Relaxed structures from a DFT study of interstitial F at the (011) twin boundary in C54 TiSi2

They can include metastable forms and reference structures, such as a clean host or a free molecule. Learned potentials proposed many of the starting structures, and made any amorphous part.

A slab (1 F, 128 Si and 64 Ti atoms), relaxed in r2SCAN with the first 40 atoms held:
193
Lattice="9.5577 5.9227 0 -9.5577 5.9227 0 0 0 36.36" pbc="T T F"
Si 0.636 0.672 14.702
Si -5.349 3.63 14.705
Si -0.57 3.63 14.705
Si 4.209 3.63 14.705
Si -4.143 6.595 14.702
Si 0.636 6.595 14.702
Si 5.415 6.595 14.702
Si -0.57 9.553 14.705
Si -2.964 2.669 15.547
Si 1.815 2.669 15.547
Si -6.527 5.633 15.548
Si -1.748 5.633 15.548
Si 3.031 5.633 15.548
Si 7.81 5.633 15.548
Si -2.964 8.592 15.547
Si 1.815 8.592 15.547
Ti -0.604 1.732 16.701
Ti -4.108 4.691 16.7
Ti 0.671 4.692 16.7
Ti 5.45 4.691 16.7
Ti -5.383 7.656 16.701
Ti -0.604 7.655 16.701
Ti 4.175 7.655 16.701
Ti 0.671 10.614 16.7
Si -2.963 2.673 17.856
Si 1.816 2.673 17.856
Si -6.526 5.635 17.856
Si -1.747 5.635 17.856
Si 3.032 5.635 17.856
Si 7.811 5.635 17.856
Si -2.963 8.596 17.856
Si 1.816 8.596 17.856
Si 0.637 0.671 18.694
Si -5.348 3.632 18.695
Si -0.569 3.632 18.695
Si 4.21 3.632 18.695
Si -4.142 6.594 18.694
Si 0.637 6.594 18.694
Si 5.416 6.594 18.694
Si -0.569 9.555 18.695
Si -0.214 3.078 6.498
Si 4.565 3.078 6.498
Si -0.214 9.001 6.498
Si 4.565 9.001 6.498
Si -5.43 5.341 6.905
Si -0.651 5.341 6.905
Si 4.128 5.341 6.905
Si -0.651 11.263 6.905
Ti -2.951 4.286 7.746
Ti 1.828 4.286 7.746
Ti 6.607 4.286 7.746
Ti 1.828 10.209 7.746
Ti -1.768 1.414 7.8
Ti -6.547 7.336 7.8
Ti -1.768 7.336 7.8
Ti 3.011 7.336 7.801
Si 0.668 0.413 8.733
Si -4.111 6.335 8.734
Si 0.668 6.335 8.733
Si 5.447 6.335 8.734
Si -5.333 3.397 8.818
Si -0.554 3.397 8.817
Si 4.225 3.397 8.818
Si -0.554 9.32 8.817
Si -2.967 2.441 9.727
Si 1.812 2.441 9.727
Si -6.502 5.355 9.725
Si -1.723 5.355 9.725
Si 3.055 5.354 9.725
Si 7.835 5.355 9.725
Si -2.967 8.364 9.727
Si 1.812 8.364 9.727
Ti -0.564 1.477 10.703
Ti -4.131 4.471 10.728
Ti 0.647 4.471 10.728
Ti 5.426 4.471 10.728
Ti -5.343 7.4 10.703
Ti -0.564 7.4 10.703
Ti 4.214 7.4 10.703
Ti 0.647 10.394 10.728
Si -1.753 3.527 11.686
Si 3.026 3.527 11.686
Si -7.727 6.507 11.668
Si -2.947 6.507 11.668
Si 1.831 6.507 11.668
Si 6.61 6.507 11.668
Si -1.752 9.45 11.686
Si 3.026 9.45 11.686
Si 0.622 2.517 12.719
Si -5.333 5.481 12.723
Si -0.554 5.481 12.723
Si 4.224 5.481 12.723
Si -4.158 8.44 12.719
Si 0.621 8.441 12.718
Si 5.4 8.44 12.719
Si -0.554 11.403 12.723
Ti -1.749 1.593 13.67
Ti -2.965 4.554 13.672
Ti 1.814 4.554 13.672
Ti 6.593 4.554 13.671
Ti -6.528 7.516 13.67
Ti -1.749 7.516 13.67
Ti 3.03 7.516 13.67
Ti 1.814 10.477 13.672
Ti -1.745 1.594 19.73
Ti -2.967 4.557 19.728
Ti 1.812 4.555 19.729
Ti 6.592 4.557 19.728
Ti -6.525 7.518 19.728
Ti -1.745 7.516 19.728
Ti 3.034 7.518 19.727
Ti 1.813 10.478 19.727
Si 0.622 2.527 20.684
Si -5.334 5.489 20.681
Si -0.558 5.488 20.683
Si 4.224 5.491 20.682
Si -4.156 8.451 20.683
Si 0.624 8.451 20.684
Si 5.4 8.45 20.682
Si -0.557 11.409 20.683
Si -1.762 3.535 21.723
Si 3.026 3.539 21.723
Si -7.736 6.496 21.72
Si -2.96 6.498 21.722
Si 1.824 6.502 21.72
Si 6.598 6.502 21.728
Si -1.758 9.461 21.723
Si 3.024 9.461 21.721
Ti -0.568 1.497 22.68
Ti -4.151 4.456 22.681
Ti 0.63 4.465 22.678
Ti 5.408 4.459 22.682
Ti -5.342 7.421 22.682
Ti -0.564 7.422 22.678
Ti 4.22 7.425 22.685
Ti 0.628 10.383 22.685
Si -2.955 2.423 23.646
Si 1.817 2.425 23.632
Si -6.538 5.386 23.636
Si -1.758 5.384 23.639
Si 3.027 5.387 23.634
Si 7.795 5.375 23.638
Si -2.955 8.34 23.633
Si 1.83 8.344 23.632
Si 0.62 0.462 24.666
Si -0.575 3.426 24.668
Si 4.215 3.439 24.681
Si -5.335 3.45 24.693
Si -4.153 6.385 24.676
Si 0.632 6.391 24.665
Si 5.404 6.371 24.682
Si -0.564 9.341 24.678
Ti 1.819 4.352 25.617
Ti -6.535 7.329 25.627
Ti -1.758 7.301 25.632
Ti 3.041 7.33 25.639
Ti 1.814 10.27 25.626
Ti -1.763 1.396 25.651
Ti 6.596 4.348 25.654
Ti -2.954 4.37 25.657
Si 0.633 2.334 26.635
Si -5.351 5.312 26.645
Si -0.563 5.281 26.577
Si -4.127 8.204 26.606
Si 5.424 8.274 26.633
Si -0.588 11.2 26.606
Si 4.227 5.275 26.689
Si 0.662 8.238 26.652
Si 1.848 6.247 27.516
Si -7.774 6.257 27.523
Si 2.971 3.312 27.562
Si 6.554 6.211 27.639
Si -1.727 9.155 27.553
Si 3.037 9.242 27.596
Si -2.941 6.288 27.666
Si -1.752 3.367 27.752
Ti -0.58 1.244 28.602
Ti 5.487 4.045 28.613
Ti -4.166 4.254 28.6
Ti 0.564 4.327 28.61
Ti 4.166 7.226 28.569
Ti -5.411 7.302 28.607
Ti 0.514 10.231 28.646
Ti -0.471 7.097 28.661
Si -3.003 2.007 29.373
Si 1.663 2.268 29.42
Si -1.906 5.056 29.499
Si 1.793 8.312 29.474
Si 7.665 5.313 29.61
Si -7.308 5.93 29.809
Si 2.102 6.056 29.854
F -4.64 8.557 29.927
Si -1.645 8.977 29.882

A slab (1 F, 128 Si and 64 Ti atoms), relaxed in r2SCAN with the first 40 atoms held:
193
Lattice="9.5577 5.9227 0 -9.5577 5.9227 0 0 0 36.36" pbc="T T F"
Si 0.636 0.672 14.702
Si -5.349 3.63 14.705
Si -0.57 3.63 14.705
Si 4.209 3.63 14.705
Si -4.143 6.595 14.702
Si 0.636 6.595 14.702
Si 5.415 6.595 14.702
Si -0.57 9.553 14.705
Si -2.964 2.669 15.547
Si 1.815 2.669 15.547
Si -6.527 5.633 15.548
Si -1.748 5.633 15.548
Si 3.031 5.633 15.548
Si 7.81 5.633 15.548
Si -2.964 8.592 15.547
Si 1.815 8.592 15.547
Ti -0.604 1.732 16.701
Ti -4.108 4.691 16.7
Ti 0.671 4.692 16.7
Ti 5.45 4.691 16.7
Ti -5.383 7.656 16.701
Ti -0.604 7.655 16.701
Ti 4.175 7.655 16.701
Ti 0.671 10.614 16.7
Si -2.963 2.673 17.856
Si 1.816 2.673 17.856
Si -6.526 5.635 17.856
Si -1.747 5.635 17.856
Si 3.032 5.635 17.856
Si 7.811 5.635 17.856
Si -2.963 8.596 17.856
Si 1.816 8.596 17.856
Si 0.637 0.671 18.694
Si -5.348 3.632 18.695
Si -0.569 3.632 18.695
Si 4.21 3.632 18.695
Si -4.142 6.594 18.694
Si 0.637 6.594 18.694
Si 5.416 6.594 18.694
Si -0.569 9.555 18.695
F 2.291 2.624 6.437
Si -0.665 3.277 6.454
Si -0.2 9.024 6.505
Si -4.044 6.749 6.602
Si -5.392 4.816 6.691
Si -0.432 5.523 6.726
Si 4.36 5.213 6.882
Si 5.23 8.299 6.859
Si -0.698 11.264 6.921
Ti -1.827 1.455 7.738
Ti 1.847 4.199 7.695
Ti 6.616 4.242 7.692
Ti -2.918 4.411 7.691
Ti -6.458 7.334 7.728
Ti 3.05 7.24 7.784
Ti -1.748 7.301 7.803
Ti 1.799 10.306 7.773
Si 0.65 0.459 8.721
Si 5.445 6.366 8.668
Si -5.375 3.421 8.754
Si -0.549 3.399 8.796
Si 4.236 3.456 8.765
Si 0.671 6.295 8.756
Si -0.554 9.316 8.821
Si -4.078 6.377 8.902
Si 1.83 2.42 9.729
Si -2.97 2.457 9.742
Si -1.729 5.368 9.747
Si 3.026 5.352 9.721
Si 7.815 5.375 9.692
Si 1.818 8.339 9.701
Si -2.957 8.384 9.732
Si -6.529 5.382 9.766
Ti -0.567 1.492 10.697
Ti -4.149 4.461 10.736
Ti 0.638 4.458 10.728
Ti 5.417 4.476 10.737
Ti -5.353 7.428 10.734
Ti -0.555 7.402 10.721
Ti 4.216 7.393 10.704
Ti 0.65 10.394 10.711
Si -1.76 3.532 11.682
Si 3.014 3.536 11.684
Si -7.738 6.51 11.68
Si -2.945 6.482 11.693
Si 1.834 6.501 11.665
Si 6.609 6.512 11.666
Si 3.024 9.441 11.676
Si -1.746 9.455 11.682
Si 0.618 2.52 12.717
Si -5.34 5.475 12.73
Si -0.555 5.479 12.729
Si 4.218 5.481 12.727
Si -4.152 8.446 12.72
Si 0.629 8.437 12.72
Si 5.398 8.437 12.718
Si -0.554 11.407 12.714
Ti -1.745 1.593 13.671
Ti -2.97 4.552 13.674
Ti 1.809 4.552 13.673
Ti 6.594 4.556 13.665
Ti -6.527 7.517 13.671
Ti -1.743 7.52 13.67
Ti 3.031 7.513 13.671
Ti 1.816 10.474 13.671
Ti -1.744 1.596 19.73
Ti -2.966 4.557 19.728
Ti 1.812 4.557 19.727
Ti 6.591 4.557 19.727
Ti -6.523 7.518 19.729
Ti -1.744 7.518 19.729
Ti 3.035 7.518 19.729
Ti 1.813 10.479 19.727
Si 0.624 2.529 20.683
Si -5.334 5.489 20.682
Si -0.555 5.488 20.682
Si 4.223 5.488 20.681
Si -4.155 8.452 20.683
Si 0.624 8.452 20.683
Si 5.403 8.452 20.683
Si -0.555 11.411 20.682
Si -1.756 3.541 21.725
Si 3.023 3.541 21.724
Si -7.737 6.497 21.721
Si -2.958 6.497 21.721
Si 1.821 6.497 21.721
Si 6.6 6.497 21.721
Si -1.756 9.463 21.725
Si 3.023 9.463 21.724
Ti -0.562 1.498 22.678
Ti -4.153 4.46 22.681
Ti 0.626 4.46 22.681
Ti 5.405 4.46 22.681
Ti -5.341 7.421 22.679
Ti -0.562 7.421 22.678
Ti 4.217 7.421 22.679
Ti 0.626 10.383 22.681
Si -2.954 2.422 23.635
Si 1.825 2.422 23.635
Si -6.538 5.382 23.639
Si -1.76 5.382 23.64
Si 3.019 5.382 23.639
Si 7.798 5.382 23.639
Si -2.954 8.345 23.635
Si 1.825 8.345 23.635
Si 0.633 0.457 24.668
Si -5.335 3.437 24.685
Si -0.557 3.437 24.684
Si 4.222 3.437 24.684
Si -4.145 6.379 24.668
Si 0.633 6.38 24.668
Si 5.412 6.379 24.668
Si -0.557 9.36 24.684
Ti -1.743 1.41 25.631
Ti -6.521 7.333 25.631
Ti -1.743 7.333 25.631
Ti 3.036 7.333 25.631
Ti -2.955 4.34 25.655
Ti 1.824 4.34 25.655
Ti 6.603 4.34 25.655
Ti 1.824 10.262 25.654
Si 0.665 2.295 26.634
Si -5.355 5.305 26.633
Si -0.576 5.305 26.633
Si 4.203 5.305 26.633
Si -4.114 8.217 26.633
Si 0.665 8.217 26.634
Si 5.444 8.217 26.634
Si -0.576 11.228 26.633
Si -7.723 6.259 27.54
Si -2.944 6.259 27.54
Si 1.835 6.259 27.54
Si 6.613 6.259 27.54
Si -1.721 3.275 27.625
Si 3.058 3.276 27.624
Si -1.721 9.198 27.624
Si 3.058 9.198 27.624
Ti -0.564 1.225 28.612
Ti -4.158 4.274 28.558
Ti 0.621 4.274 28.558
Ti 5.4 4.274 28.557
Ti -5.343 7.148 28.611
Ti -0.564 7.148 28.612
Ti 4.215 7.148 28.611
Ti 0.621 10.197 28.558
Si -3.041 2.278 29.452
Si 1.738 2.278 29.452
Si -3.041 8.2 29.452
Si 1.737 8.201 29.452
Si -7.384 5.939 29.86
Si -2.604 5.939 29.86
Si 2.173 5.94 29.86
Si 6.952 5.939 29.86

A slab (128 Si and 64 Ti atoms), relaxed in r2SCAN with the first 40 atoms held:
192
Lattice="9.5577 5.9227 0 -9.5577 5.9227 0 0 0 36.36" pbc="T T F"
Si 0.636 0.672 14.702
Si -5.349 3.63 14.705
Si -0.57 3.63 14.705
Si 4.209 3.63 14.705
Si -4.143 6.595 14.702
Si 0.636 6.595 14.702
Si 5.415 6.595 14.702
Si -0.57 9.553 14.705
Si -2.964 2.669 15.547
Si 1.815 2.669 15.547
Si -6.527 5.633 15.548
Si -1.748 5.633 15.548
Si 3.031 5.633 15.548
Si 7.81 5.633 15.548
Si -2.964 8.592 15.547
Si 1.815 8.592 15.547
Ti -0.604 1.732 16.701
Ti -4.108 4.691 16.7
Ti 0.671 4.692 16.7
Ti 5.45 4.691 16.7
Ti -5.383 7.656 16.701
Ti -0.604 7.655 16.701
Ti 4.175 7.655 16.701
Ti 0.671 10.614 16.7
Si -2.963 2.673 17.856
Si 1.816 2.673 17.856
Si -6.526 5.635 17.856
Si -1.747 5.635 17.856
Si 3.032 5.635 17.856
Si 7.811 5.635 17.856
Si -2.963 8.596 17.856
Si 1.816 8.596 17.856
Si 0.637 0.671 18.694
Si -5.348 3.632 18.695
Si -0.569 3.632 18.695
Si 4.21 3.632 18.695
Si -4.142 6.594 18.694
Si 0.637 6.594 18.694
Si 5.416 6.594 18.694
Si -0.569 9.555 18.695
Si -0.267 9.021 6.517
Si -0.67 3.948 6.597
Si -4.023 6.715 6.594
Si -5.44 4.826 6.708
Si 0.724 2.076 6.763
Si 5.161 8.337 6.828
Si 4.296 5.108 6.872
Si -0.687 11.284 6.897
Ti -1.761 1.536 7.694
Ti 6.609 4.231 7.676
Ti -6.505 7.277 7.736
Ti -3.002 4.368 7.76
Ti 1.793 4.383 7.785
Ti -1.682 7.178 7.782
Ti 3.036 7.225 7.806
Ti 1.766 10.294 7.771
Si 5.444 6.369 8.615
Si 0.628 0.473 8.692
Si 4.153 3.455 8.72
Si -5.402 3.402 8.77
Si 0.68 6.381 8.794
Si -0.567 9.278 8.827
Si -0.578 3.446 8.877
Si -4.1 6.372 8.898
Si -2.978 2.43 9.74
Si 1.82 2.444 9.729
Si -6.545 5.391 9.747
Si 7.811 5.381 9.666
Si 1.816 8.345 9.723
Si -2.939 8.356 9.694
Si -1.76 5.378 9.785
Si 3.041 5.377 9.757
Ti -0.571 1.496 10.695
Ti -4.159 4.456 10.729
Ti 0.645 4.472 10.747
Ti 5.417 4.461 10.703
Ti -5.364 7.438 10.71
Ti -0.567 7.415 10.736
Ti 4.232 7.397 10.704
Ti 0.639 10.386 10.718
Si -1.768 3.517 11.691
Si 3.011 3.531 11.692
Si -7.74 6.496 11.686
Si -2.963 6.482 11.701
Si 1.843 6.502 11.681
Si 6.611 6.497 11.66
Si 3.022 9.436 11.681
Si -1.762 9.461 11.67
Si 0.621 2.516 12.716
Si -5.343 5.473 12.73
Si -0.563 5.478 12.731
Si 4.226 5.478 12.718
Si -4.162 8.449 12.715
Si 0.632 8.44 12.725
Si 5.404 8.431 12.719
Si -0.554 11.401 12.718
Ti -1.745 1.586 13.673
Ti -2.97 4.551 13.677
Ti 1.808 4.552 13.676
Ti 6.592 4.555 13.665
Ti -6.528 7.516 13.674
Ti -1.748 7.52 13.666
Ti 3.037 7.512 13.675
Ti 1.815 10.474 13.67
Ti -1.744 1.596 19.73
Ti -2.966 4.557 19.728
Ti 1.813 4.557 19.727
Ti 6.591 4.557 19.727
Ti -6.523 7.518 19.73
Ti -1.744 7.518 19.729
Ti 3.035 7.518 19.729
Ti 1.813 10.479 19.727
Si 0.624 2.53 20.683
Si -5.334 5.489 20.682
Si -0.555 5.488 20.682
Si 4.223 5.488 20.682
Si -4.155 8.452 20.683
Si 0.624 8.452 20.684
Si 5.403 8.452 20.683
Si -0.555 11.411 20.682
Si -1.756 3.542 21.725
Si 3.023 3.541 21.724
Si -7.737 6.497 21.721
Si -2.958 6.497 21.721
Si 1.821 6.497 21.721
Si 6.6 6.497 21.721
Si -1.756 9.463 21.724
Si 3.023 9.464 21.724
Ti -0.562 1.498 22.678
Ti -4.153 4.46 22.681
Ti 0.626 4.46 22.681
Ti 5.405 4.46 22.681
Ti -5.341 7.421 22.678
Ti -0.562 7.421 22.678
Ti 4.217 7.421 22.679
Ti 0.626 10.383 22.681
Si -2.954 2.423 23.635
Si 1.825 2.423 23.635
Si -6.538 5.382 23.639
Si -1.759 5.383 23.639
Si 3.019 5.383 23.639
Si 7.798 5.383 23.639
Si -2.953 8.346 23.635
Si 1.825 8.345 23.635
Si 0.633 0.457 24.667
Si -5.335 3.438 24.684
Si -0.557 3.437 24.684
Si 4.222 3.437 24.684
Si -4.145 6.38 24.667
Si 0.633 6.38 24.668
Si 5.412 6.38 24.668
Si -0.557 9.36 24.684
Ti -1.743 1.41 25.631
Ti -6.522 7.333 25.631
Ti -1.743 7.333 25.631
Ti 3.036 7.333 25.631
Ti -2.955 4.34 25.655
Ti 1.824 4.34 25.655
Ti 6.603 4.34 25.655
Ti 1.824 10.262 25.654
Si 0.665 2.295 26.633
Si -5.355 5.305 26.633
Si -0.576 5.305 26.633
Si 4.203 5.305 26.633
Si -4.114 8.218 26.633
Si 0.665 8.218 26.634
Si 5.444 8.218 26.634
Si -0.576 11.228 26.633
Si -7.723 6.259 27.54
Si -2.944 6.26 27.54
Si 1.835 6.259 27.54
Si 6.613 6.259 27.54
Si -1.721 3.276 27.624
Si 3.058 3.276 27.624
Si -1.721 9.198 27.624
Si 3.058 9.198 27.624
Ti -0.564 1.226 28.611
Ti -4.158 4.275 28.558
Ti 0.621 4.274 28.557
Ti 5.4 4.275 28.557
Ti -5.342 7.148 28.611
Ti -0.564 7.148 28.611
Ti 4.215 7.148 28.611
Ti 0.62 10.198 28.557
Si -3.042 2.278 29.452
Si 1.738 2.277 29.452
Si -3.041 8.201 29.453
Si 1.737 8.201 29.452
Si -7.383 5.939 29.86
Si -2.606 5.94 29.86
Si 2.173 5.94 29.86
Si 6.953 5.94 29.86
